Relaxed surfaces of KTlLa4O4Te3 (P4/mmm)

Miller indices refer to the conventional cell with roughly a = 4.2 Å, c = 37.9 Å. A slab's termination, or an adsorbate's site, needn't be the most stable one. Unless it was free, the lattice is the bulk crystal's, which may come from another functional.

A (001) slab (2 K, 8 La, 8 O, 6 Te and 2 Tl atoms), relaxed in r2SCAN with the first 20 atoms held:
26
Lattice="4.176 0 0 0 4.176 0 0 0 50.6601" pbc="T T F"
Tl 2.088 2.088 13.468
Te 0 0 15.117
La 2.088 2.088 17.191
O 2.088 0 18.366
O 0 2.088 18.366
La 0 0 19.541
Te 2.088 2.088 21.629
La 0 0 23.718
O 2.088 0 24.892
O 0 2.088 24.892
La 2.088 2.088 26.065
Te 0 0 28.154
La 2.088 2.088 30.243
O 2.088 0 31.416
O 0 2.088 31.416
La 0 0 32.59
Te 2.088 2.088 34.679
La 0 0 36.767
O 2.088 0 37.942
O 0 2.088 37.942
K 0 0 7.835
Te 2.088 2.088 9.458
K 0 0 11.164
La 2.088 2.088 39.118
Te 0 0 41.201
Tl 2.088 2.088 42.919

A (101) slab (6 K, 24 La, 24 O, 18 Te and 6 Tl atoms), relaxed in r2SCAN with the first 26 atoms held:
78
Lattice="4.176 0 0 0 37.5445 0 0 0 27.728" pbc="T T F"
Tl 2.088 13.898 12.022
La 0 32.207 11.97
O 2.088 33.374 12.101
Te 2.088 17.843 12.463
Te 0 36.616 12.463
O 2.088 2.313 12.826
Tl 2.088 21.788 12.905
La 0 3.479 12.957
La 2.088 25.488 13.319
La 0 7.631 13.422
O 0 26.656 13.45
O 2.088 8.798 13.552
Te 2.088 29.899 13.813
Te 0 12.027 13.914
O 0 33.141 14.176
La 2.088 34.308 14.306
K 0 15.943 14.352
K 0 19.279 14.725
La 2.088 0.914 14.771
O 0 2.081 14.901
Te 0 23.195 15.164
Te 2.088 5.323 15.264
O 2.088 26.424 15.525
O 0 8.566 15.627
La 0 27.591 15.656
La 2.088 9.734 15.758
Tl 2.088 11.338 7.792
Te 2.088 19.553 8.039
O 2.088 33.378 8.04
Tl 2.088 22.396 8.087
La 0 32.421 8.107
Te 0 37.067 8.617
O 2.088 2.815 8.8
La 0 3.623 8.884
La 2.088 25.812 9.357
O 0 26.764 9.388
La 0 8.272 9.475
O 2.088 9.262 9.465
K 0 16.965 9.625
Te 2.088 30.262 9.717
Te 0 12.502 9.781
O 0 33.541 10.022
La 2.088 34.77 9.99
La 2.088 1.212 10.606
Te 2.088 5.891 10.744
K 0 20.057 10.69
O 0 2.55 10.803
Te 0 23.555 10.906
O 2.088 26.845 11.375
La 0 28.035 11.403
O 0 9.103 11.523
La 2.088 10.324 11.703
La 0 31.61 16.052
O 2.088 32.838 16.186
Tl 2.088 13.422 16.365
O 2.088 1.864 16.934
Te 0 36.073 17.039
La 0 3.159 17.138
Tl 2.088 21.353 17.124
Te 2.088 16.851 17.283
La 2.088 24.995 17.552
O 0 26.191 17.581
La 0 7.098 17.672
O 2.088 8.378 17.68
Te 2.088 29.493 17.954
O 0 32.713 18.189
Te 0 11.615 18.255
La 2.088 33.588 18.26
La 2.088 0.724 18.808
K 0 19.093 18.811
O 0 1.565 18.937
K 0 14.949 19.041
Te 2.088 4.896 19.124
Te 0 22.633 19.087
La 0 27.297 19.503
O 2.088 26.332 19.56
O 0 8.391 19.691
La 2.088 9.307 19.684

A (1 1 12) slab (10 K, 40 La, 40 O, 30 Te and 10 Tl atoms), relaxed in r2SCAN with the first 41 atoms held:
130
Lattice="5.9058 0 0 0 51.4564 0 0 0 26.5566" pbc="T T F"
La 2.953 19.106 10.976
La 0 27.905 11.189
La 2.953 36.703 11.399
La 0 45.501 11.61
Te 2.953 15.569 11.69
Te 0 24.357 11.892
Te 0 7.427 12.102
Te 2.953 33.155 12.102
Te 0 41.953 12.313
Te 2.953 50.742 12.515
La 0 20.809 12.594
Tl 2.953 12.339 12.695
La 2.953 29.607 12.805
O 1.476 18.941 12.856
O 4.429 18.941 12.856
La 0 38.405 13.016
K 0 4.177 13.088
La 0 17.072 13.118
O 1.476 27.74 13.068
O 4.429 27.74 13.068
La 2.953 47.205 13.228
K 2.953 8.644 13.258
La 2.953 25.872 13.33
O 1.476 36.538 13.278
O 4.429 36.538 13.278
La 0 34.67 13.541
O 1.476 45.336 13.49
O 4.429 45.336 13.49
Tl 0 0.482 13.651
Te 0 13.535 13.831
La 2.953 43.468 13.751
Te 2.953 22.324 14.033
Te 2.953 5.394 14.243
Te 0 31.122 14.243
Te 2.953 39.92 14.454
La 2.953 18.776 14.736
Te 0 48.709 14.656
La 0 27.574 14.946
K 2.953 2.143 15.229
La 2.953 36.372 15.157
La 0 45.172 15.369
K 3.224 11.994 7.194
Te 0.28 13.555 7.915
Te 2.95 2.784 7.954
Te 2.953 36.964 8.02
Tl 2.652 15.801 8.292
K 0.094 7.735 8.44
O 4.531 23.055 8.649
La 0.008 24.681 8.602
Tl 5.898 3.859 8.739
O 1.395 23.055 8.65
La 2.953 33.698 8.848
La 0.015 21.142 8.923
O 1.58 31.857 8.896
O 4.326 31.857 8.896
Te 3.059 9.279 9.049
O 1.354 40.507 9.048
O 4.551 40.507 9.048
La 0 42.125 8.982
La 2.953 30.08 9.114
Te 0.082 17.985 9.247
La 0 38.486 9.206
La 2.952 51.208 9.249
O 1.572 49.405 9.305
O 4.332 49.405 9.305
Te 2.958 26.581 9.356
La 2.952 47.611 9.528
Te 2.953 44.154 9.795
Te 0 35.036 10.099
La 2.963 22.868 10.416
Te 5.904 1.226 10.505
K 0.117 10.76 10.485
Tl 5.873 14.836 10.54
La 0 31.743 10.587
K 2.971 6.297 10.708
O 1.517 21.04 10.668
O 4.404 21.025 10.653
La 2.953 40.297 10.709
O 1.466 29.717 10.898
O 4.44 29.717 10.898
La 5.905 49.297 11.003
O 1.454 38.519 11.124
O 4.452 38.519 11.124
Tl 2.949 2.714 11.237
O 1.464 47.318 11.313
O 4.441 47.318 11.313
Tl 0 10.316 14.879
O 1.449 16.988 14.991
O 4.455 16.987 14.99
O 1.474 25.761 15.207
O 4.432 25.761 15.207
La 2.952 15.113 15.427
O 1.453 34.55 15.424
O 4.453 34.55 15.424
K 5.903 6.733 15.646
La 0 23.739 15.587
O 1.471 43.327 15.646
O 4.436 43.326 15.645
Te 2.952 11.621 15.823
La 2.953 32.778 15.858
Te 0 20.505 15.97
La 0.001 41.334 15.972
Tl 3.011 49.567 16.063
Te 0 38.026 16.448
Te 2.953 28.931 16.721
Te 5.898 2.955 16.907
La 5.905 16.86 16.915
La 2.953 25.427 17.024
Te 2.955 46.461 17.041
O 1.351 14.934 17.062
O 4.553 14.934 17.062
La 5.905 13.207 17.151
Tl 2.951 8.884 17.323
La 2.953 21.788 17.32
O 1.582 23.659 17.253
O 4.324 23.659 17.254
La 0 34.593 17.349
La 2.954 43.002 17.436
O 1.353 32.565 17.511
O 4.553 32.565 17.511
La 0 30.949 17.587
K 2.946 4.783 17.675
La 2.954 39.386 17.717
O 1.584 41.21 17.661
O 4.324 41.21 17.661
Tl 5.868 47.795 17.868
Te 5.905 9.83 18.145
Te 2.953 18.623 18.101
K 0.107 51.43 18.149
Te 2.953 36.088 18.525

A (102) slab (6 K, 24 La, 24 O, 18 Te and 6 Tl atoms), relaxed in r2SCAN with the first 28 atoms held:
78
Lattice="4.176 0 0 0 38.2349 0 0 0 27.5653" pbc="T T F"
La 2.088 34.828 11.595
La 0 7.493 11.895
O 2.088 26.859 11.951
Te 2.088 17.749 12.051
O 2.088 8.639 12.152
La 0 28.005 12.207
La 2.088 0.67 12.508
O 0 1.815 12.764
Te 0 11.809 12.861
Tl 2.088 21.623 12.918
La 0 32.082 13.12
O 2.088 33.227 13.376
Te 2.088 4.999 13.477
K 0 15.655 13.722
La 2.088 25.256 13.732
O 0 26.403 13.988
Te 0 36.41 14.089
O 0 8.183 14.189
La 2.088 9.33 14.446
K 0 18.931 14.455
Te 2.088 29.587 14.701
O 2.088 1.359 14.801
La 0 2.504 15.058
Tl 2.088 12.963 15.259
Te 0 22.777 15.316
O 0 32.771 15.414
La 2.088 33.916 15.67
La 0 6.581 15.97
Te 2.088 19.928 7.733
O 2.088 27.532 7.949
La 0 8.219 8.113
Tl 2.088 22.751 8.105
O 2.088 9.177 8.169
La 0 28.492 8.204
La 2.088 1.34 8.72
O 0 2.298 8.775
Te 0 12.824 8.994
K 0 16.756 9.191
La 0 33.09 9.172
Te 2.088 5.846 9.425
O 2.088 33.937 9.354
La 2.088 25.918 9.795
O 0 27.116 9.915
Te 0 37.2 10.001
O 0 9.111 10.144
Te 2.088 30.45 10.114
La 2.088 10.32 10.284
K 0 20.067 10.449
O 2.088 2.258 10.744
La 0 3.435 10.904
Tl 2.088 13.986 11.049
Te 0 23.61 11
O 0 33.627 11.326
O 2.088 25.872 15.982
O 2.088 7.753 16.221
La 0 27.041 16.396
Te 2.088 16.485 16.577
La 2.088 37.985 16.685
O 0 0.923 16.826
Tl 2.088 20.717 17.037
Te 0 10.865 17.332
La 0 31.14 17.326
O 2.088 32.374 17.438
Te 2.088 4.178 17.539
La 2.088 24.365 17.82
O 0 25.327 17.915
K 0 14.328 18.071
Te 0 35.596 18.122
O 0 7.386 18.207
La 2.088 8.237 18.428
Te 2.088 28.763 18.532
K 0 18.342 18.617
O 2.088 0.88 18.8
La 0 1.846 18.852
Te 0 21.745 19.145
O 0 32.304 19.424
La 2.088 33.245 19.479
Tl 2.088 11.572 19.707

A (102) slab (10 K, 40 La, 40 O, 30 Te and 10 Tl atoms), relaxed in r2SCAN with the first 28 atoms held:
130
Lattice="4.176 0 0 0 38.2349 0 0 0 35.7156" pbc="T T F"
La 2.088 33.916 15.67
La 0 6.581 15.97
O 2.088 25.947 16.026
Te 2.088 16.837 16.126
O 2.088 7.727 16.227
La 0 27.093 16.283
La 2.088 37.993 16.583
O 0 0.903 16.839
Te 0 10.897 16.937
Tl 2.088 20.711 16.994
La 0 31.169 17.195
O 2.088 32.315 17.451
Te 2.088 4.087 17.552
K 0 14.743 17.797
La 2.088 24.344 17.807
O 0 25.491 18.064
Te 0 35.498 18.164
O 0 7.271 18.264
La 2.088 8.418 18.521
K 0 18.018 18.531
Te 2.088 28.675 18.776
O 2.088 0.447 18.877
La 0 1.592 19.133
Tl 2.088 12.051 19.334
Te 0 21.864 19.391
O 0 31.859 19.489
La 2.088 33.004 19.745
La 0 5.669 20.045
Te 2.088 20.505 7.004
Tl 2.088 23.158 7.76
O 2.088 27.654 8.025
La 0 8.161 8.167
O 2.088 9.129 8.214
La 0 28.605 8.297
La 2.088 1.331 8.769
O 0 2.287 8.816
Te 0 12.795 9.041
K 0 16.423 9.131
La 0 33.126 9.239
O 2.088 33.988 9.412
Te 2.088 5.804 9.465
K 0 20.215 9.732
La 2.088 25.974 9.785
O 0 27.15 9.965
Te 0 37.216 10.057
O 0 9.069 10.188
La 2.088 10.263 10.329
Te 2.088 30.499 10.257
O 2.088 2.228 10.797
La 0 3.423 10.934
Te 0 23.642 11.012
Tl 2.088 13.885 11.073
O 0 33.691 11.383
Te 2.088 18.038 11.486
La 2.088 34.918 11.615
La 0 7.474 11.98
O 2.088 26.799 11.994
O 2.088 8.627 12.185
La 0 27.902 12.299
La 2.088 0.671 12.603
Tl 2.088 21.602 12.629
O 0 1.817 12.801
Te 0 11.708 12.961
La 0 32.093 13.161
K 0 15.733 13.383
O 2.088 33.214 13.361
Te 2.088 4.959 13.495
La 2.088 25.136 13.793
O 0 26.34 13.988
Te 0 36.379 14.089
O 0 8.158 14.228
K 0 18.974 14.256
La 2.088 9.349 14.454
Te 2.088 29.599 14.539
O 2.088 1.366 14.837
La 0 2.541 15.083
Tl 2.088 12.992 15.095
Te 0 22.755 15.192
O 0 32.762 15.386
O 2.088 25.034 20.06
O 2.088 6.82 20.313
La 0 26.182 20.395
Te 2.088 15.623 20.481
La 2.088 37.05 20.652
O 0 38.225 20.873
Te 0 9.994 21.25
Tl 2.088 19.755 21.224
La 0 30.233 21.289
O 2.088 31.431 21.475
Te 2.088 3.19 21.584
La 2.088 23.476 21.917
O 0 24.611 22.121
Te 0 34.647 22.188
O 0 6.365 22.332
K 0 13.61 22.368
La 2.088 7.491 22.567
Te 2.088 27.827 22.71
O 2.088 37.774 22.912
K 0 16.97 23.036
La 0 0.684 23.12
Te 0 20.975 23.329
O 0 31.001 23.501
La 2.088 32.149 23.728
Tl 2.088 10.991 23.844
La 0 4.653 24.062
O 2.088 24.123 24.162
O 2.088 5.865 24.312
La 0 25.3 24.528
La 2.088 36.169 24.795
O 0 37.367 24.92
Te 2.088 14.51 25.164
Tl 2.088 18.949 25.274
La 0 29.365 25.388
O 2.088 30.596 25.505
Te 2.088 2.347 25.629
Te 0 8.97 25.608
La 2.088 22.626 25.973
O 0 23.568 26.052
Te 0 33.825 26.231
O 0 5.436 26.286
La 2.088 6.269 26.539
Te 2.088 27 26.704
K 0 12.418 26.771
O 2.088 37.304 26.907
La 0 0.022 26.953
K 0 16.558 27.027
Te 0 19.999 27.294
O 0 30.518 27.488
La 2.088 31.451 27.55
Tl 2.088 9.491 28.076

A (1 1 12) slab (10 K, 40 La, 40 O, 30 Te and 10 Tl atoms), relaxed in r2SCAN with the first 42 atoms held:
130
Lattice="5.9058 0 0 0 51.4564 0 0 0 26.7674" pbc="T T F"
La 2.953 10.972 11.187
K 0 2.544 11.328
La 0 19.772 11.4
La 2.953 28.569 11.61
La 0 37.367 11.821
Te 2.953 7.435 11.9
Te 0 16.224 12.102
Te 2.953 25.022 12.313
Te 0 50.75 12.313
Te 0 33.82 12.524
Te 2.953 42.608 12.726
La 0 12.676 12.805
Tl 2.953 4.205 12.906
La 2.953 21.474 13.016
O 1.476 10.807 13.067
O 4.429 10.807 13.067
La 0 30.272 13.227
La 0 8.938 13.328
O 1.476 19.606 13.278
O 4.429 19.606 13.278
K 0 47.499 13.299
La 2.953 39.071 13.439
K 2.953 0.51 13.469
La 2.953 17.738 13.541
O 1.476 28.404 13.489
O 4.429 28.404 13.489
O 1.476 37.202 13.7
O 4.429 37.202 13.7
La 0 26.536 13.751
Tl 0 43.804 13.862
Te 0 5.401 14.042
La 2.953 35.334 13.962
Te 2.953 14.19 14.243
Te 0 22.988 14.454
Te 2.953 48.716 14.454
Te 2.953 31.786 14.665
La 2.953 10.642 14.946
Te 0 40.575 14.867
La 0 19.44 15.157
La 2.953 28.238 15.368
K 2.953 45.466 15.44
La 0 37.038 15.58
Te 0.001 19.947 8.059
Te 2.953 28.912 8.267
Te 2.954 46.277 8.31
Tl 2.692 8.575 8.458
K 3.367 4.953 8.748
K 0.011 0.105 8.806
La 0.005 16.765 8.804
O 1.373 14.907 8.881
O 4.546 14.907 8.882
La 2.953 25.435 9.024
La 0.009 13.127 9.117
O 1.611 23.66 9.099
O 4.295 23.66 9.099
Tl 0.003 47.319 9.12
La 2.953 21.752 9.238
O 1.355 32.385 9.246
O 4.551 32.386 9.246
La 0 33.977 9.162
La 0 30.316 9.413
O 1.573 41.313 9.518
O 4.332 41.314 9.519
La 2.952 43.079 9.454
Te 2.96 1.781 9.61
Te 5.9 9.697 9.667
La 2.953 39.484 9.749
Te 2.953 36.099 10.006
Te 2.955 18.053 10.195
Tl 0.376 6.66 10.265
Te 0 26.901 10.328
La 2.959 14.806 10.543
La 0 23.496 10.702
Te 5.905 44.592 10.747
K 2.959 49.668 10.848
O 1.48 12.83 10.948
O 4.436 12.823 10.941
La 2.953 32.137 10.899
O 1.508 21.571 11.182
O 4.398 21.571 11.182
La 0 41.163 11.224
O 1.446 30.402 11.353
O 4.46 30.402 11.353
O 1.462 39.219 11.523
O 4.444 39.219 11.523
Tl 2.955 46.013 11.527
Tl 5.903 2.088 15.168
O 1.488 8.838 15.276
O 4.409 8.835 15.27
La 2.946 6.853 15.532
O 1.447 17.574 15.512
O 4.458 17.574 15.512
La 0 15.701 15.724
O 1.454 26.431 15.662
O 4.452 26.431 15.662
K 0.001 50.045 15.786
O 1.469 35.22 15.861
O 4.433 35.223 15.863
La 2.953 24.664 16.025
Te 2.947 3.441 16.063
La 5.904 33.2 16.182
Tl 2.877 41.498 16.274
Te 0 29.913 16.681
Te 5.904 11.998 16.811
La 5.9 8.508 17.038
Te 5.742 46.632 16.998
Te 2.953 20.69 17.093
O 1.373 6.713 17.247
O 4.521 6.713 17.246
La 2.953 17.419 17.242
Te 2.916 38.391 17.247
La 5.899 4.92 17.292
La 2.952 13.873 17.509
O 1.571 15.526 17.482
O 4.334 15.526 17.482
Tl 2.958 0.737 17.649
La 0 26.462 17.567
O 1.363 24.431 17.714
O 4.543 24.431 17.714
La 2.951 34.868 17.655
La 0 22.832 17.763
La 2.952 31.248 17.919
O 1.581 33.096 17.873
O 4.322 33.096 17.873
Tl 5.746 39.891 18.049
K 2.828 48.287 18.042
Te 5.902 1.752 18.445
Te 1.532 45.195 18.748
Te 2.953 27.989 18.764
K 4.536 43.669 18.879

A (1 1 12) slab (10 K, 40 La, 40 O, 30 Te and 10 Tl atoms), relaxed in r2SCAN with the first 42 atoms held:
130
Lattice="5.9058 0 0 0 51.4564 0 0 0 26.7585" pbc="T T F"
La 2.953 19.106 10.976
La 0 27.905 11.189
La 2.953 36.703 11.399
La 0 45.501 11.61
Te 2.953 15.569 11.69
Te 0 24.357 11.892
Te 0 7.427 12.102
Te 2.953 33.155 12.102
Te 0 41.953 12.313
Te 2.953 50.742 12.515
La 0 20.809 12.594
Tl 2.953 12.339 12.695
La 2.953 29.607 12.805
O 1.476 18.941 12.856
O 4.429 18.941 12.856
La 0 38.405 13.016
K 0 4.177 13.088
La 0 17.072 13.118
O 1.476 27.74 13.068
O 4.429 27.74 13.068
La 2.953 47.205 13.228
K 2.953 8.644 13.258
La 2.953 25.872 13.33
O 1.476 36.538 13.278
O 4.429 36.538 13.278
La 0 34.67 13.541
O 1.476 45.336 13.49
O 4.429 45.336 13.49
Tl 0 0.482 13.651
Te 0 13.535 13.831
La 2.953 43.468 13.751
Te 2.953 22.324 14.033
Te 2.953 5.394 14.243
Te 0 31.122 14.243
Te 2.953 39.92 14.454
La 2.953 18.776 14.736
Te 0 48.709 14.656
Tl 0 10.306 14.836
La 0 27.574 14.946
K 2.953 2.143 15.229
La 2.953 36.372 15.157
La 0 45.172 15.369
K 4.509 12.71 7.656
Te 2.953 36.85 8.048
Te 1.595 11.369 8.195
Te 0 45.836 8.272
K 0.317 8.117 8.59
Tl 3.11 16.289 8.554
O 1.382 23.009 8.648
O 4.535 23.009 8.647
La 0.004 24.673 8.61
La 2.953 33.7 8.818
La 0.009 21.114 8.899
O 1.585 31.818 8.88
O 4.322 31.818 8.88
La 0 42.376 9.028
Tl 5.89 4.361 9.094
La 2.953 30.055 9.099
O 1.343 40.59 9.099
O 4.563 40.59 9.099
Te 0.083 17.839 9.219
La 0 38.693 9.237
La 2.954 50.936 9.187
O 1.596 49.337 9.272
O 4.312 49.337 9.272
Te 2.956 26.509 9.417
La 2.954 47.278 9.421
Te 3.301 9.619 9.681
Te 0.006 1.537 10.073
Te 0 34.963 10.184
Te 2.953 43.825 10.329
Tl 0.313 14.419 10.416
La 2.959 22.855 10.389
La 0 31.731 10.543
O 1.504 20.991 10.647
O 4.412 20.982 10.64
La 2.953 40.433 10.704
K 2.967 6.185 10.853
O 1.476 29.707 10.919
O 4.43 29.707 10.919
La 0.001 49.083 10.935
O 1.446 38.496 11.176
O 4.46 38.496 11.176
K 0.187 10.77 11.29
Tl 2.955 2.538 11.369
O 1.51 47.33 11.362
O 4.396 47.33 11.362
O 1.441 16.974 14.974
O 4.458 16.972 14.972
O 1.475 25.754 15.216
O 4.431 25.755 15.216
La 2.952 15.113 15.444
O 1.506 34.495 15.502
O 4.4 34.495 15.502
La 0 23.75 15.585
O 1.493 43.34 15.643
O 4.413 43.34 15.644
K 5.901 6.553 15.744
La 2.953 32.613 15.729
Te 2.958 11.628 15.784
Te -0.001 20.485 15.968
La 0 41.563 15.992
Tl 2.95 49.604 16.077
Te 2.953 28.947 16.697
Te 2.952 46.701 16.807
Te 5.901 2.74 16.937
La 5.904 16.867 16.913
La 2.953 25.429 17.03
O 1.349 14.925 17.063
O 4.556 14.924 17.062
Te 0 37.592 17.064
Tl 2.952 8.816 17.233
La 0 13.199 17.16
O 1.587 23.644 17.25
O 4.319 23.644 17.25
La 0 34.323 17.234
La 2.953 21.79 17.313
La 0 30.772 17.513
O 1.38 32.437 17.476
O 4.526 32.437 17.476
La 2.953 43.268 17.547
La 2.953 39.667 17.741
O 1.592 41.264 17.669
O 4.314 41.264 17.669
K 5.902 50.886 17.697
K 2.946 4.451 17.763
Te 0.001 9.825 18.025
Te 2.952 18.575 18.082
Tl 0.006 47.274 18.64
Te 0 44.365 18.901
